Relaxed structures: Zn0.1875Cd0.8125Se/Hg0.1875Cd0.8125S0.875Se0.125 on InP(001)

Each layer is strained to the substrate's lattice, and an alloy is one quasirandom cell.

A superlattice of the two layers (Cd39Hg5S22Se26Zn4), relaxed in r2SCAN:
96
Lattice="8.3226 0 0 0 8.3226 0 0 0 36.4458" pbc="T T T"
Zn 8.317 0.009 0.722
Cd 8.319 4.155 0.717
Cd 4.16 0.003 0.796
Cd 4.164 4.167 0.784
Se 1.94 0.008 2.226
Se 6.376 0.006 2.234
Se 2.053 4.162 2.337
Se 6.269 4.165 2.347
Cd 6.327 2.05 3.897
Cd 1.995 2.05 3.892
Cd 1.994 6.281 3.885
Cd 6.329 6.281 3.894
Se 4.16 2.074 5.377
Se 4.159 6.253 5.371
Se 0.001 2.083 5.628
Se 0.003 6.249 5.625
Zn 0.002 0.004 6.968
Cd 4.162 0 6.973
Zn 0.002 4.167 6.974
Cd 4.162 4.165 6.969
Se 1.967 0.001 8.419
Se 6.358 0.001 8.418
Se 1.963 4.163 8.443
Se 6.362 4.164 8.442
Cd 2.003 2.067 10.042
Cd 6.321 2.068 10.042
Cd 2.002 6.258 10.044
Cd 6.323 6.258 10.044
Se 4.162 2.079 11.543
Se 4.162 6.242 11.542
Se 0.001 1.972 11.755
Se 0.001 6.353 11.758
Cd 4.159 4.161 13.145
Zn 0.003 0.002 13.22
Cd 0.002 4.161 13.218
Cd 4.161 8.321 13.158
Se 1.988 8.32 14.667
Se 6.337 8.321 14.662
Se 2.105 4.158 14.783
Se 6.217 4.158 14.775
Cd 2.072 2.042 16.337
Cd 6.25 2.044 16.329
Cd 2.072 6.275 16.338
Cd 6.25 6.274 16.327
Se 4.164 2.058 17.929
Se 8.319 2.093 17.948
Se 8.318 6.216 17.948
Se 4.165 6.261 17.93
Cd 4.167 4.158 19.519
Cd 8.317 4.152 19.586
Cd 4.173 8.321 19.56
Hg 8.301 8.317 19.559
S 2.097 4.172 21.007
S 6.226 4.155 21.026
S 2.092 8.309 21.009
S 6.222 0 21.054
Hg 2.092 2.071 22.487
Cd 6.241 2.086 22.506
Cd 2.091 6.246 22.481
Cd 6.231 6.231 22.498
S 0.008 6.257 23.927
S 4.171 2.063 23.986
S 8.32 2.064 23.97
S 4.152 6.256 23.96
Cd 0.053 4.177 25.373
Cd 4.107 4.166 25.401
Cd 0 8.304 25.437
Cd 4.163 8.314 25.464
S 2.07 4.199 26.904
Se 6.251 4.176 26.916
S 2.072 8.287 26.912
S 6.253 8.297 26.92
Hg 2.041 2.087 28.349
Cd 6.298 2.02 28.408
Cd 2.086 6.241 28.432
Cd 6.234 6.291 28.481
S 0.007 2.09 29.916
Se 4.164 2.092 29.941
S 0.013 6.222 29.901
S 4.146 6.232 29.927
Cd 0 4.161 31.391
Hg 0.006 8.316 31.376
Cd 4.145 8.263 31.438
Cd 4.166 4.224 31.491
S 2.048 4.193 32.904
S 6.28 4.177 32.911
S 2.071 8.298 32.881
S 6.24 8.31 32.864
Hg 2.055 2.072 34.349
Cd 6.26 2.06 34.323
Cd 2.044 6.261 34.384
Cd 6.276 6.267 34.363
S 4.18 2.084 35.78
S 4.164 6.246 35.776
S 8.298 1.959 35.854
S 8.316 6.366 35.875
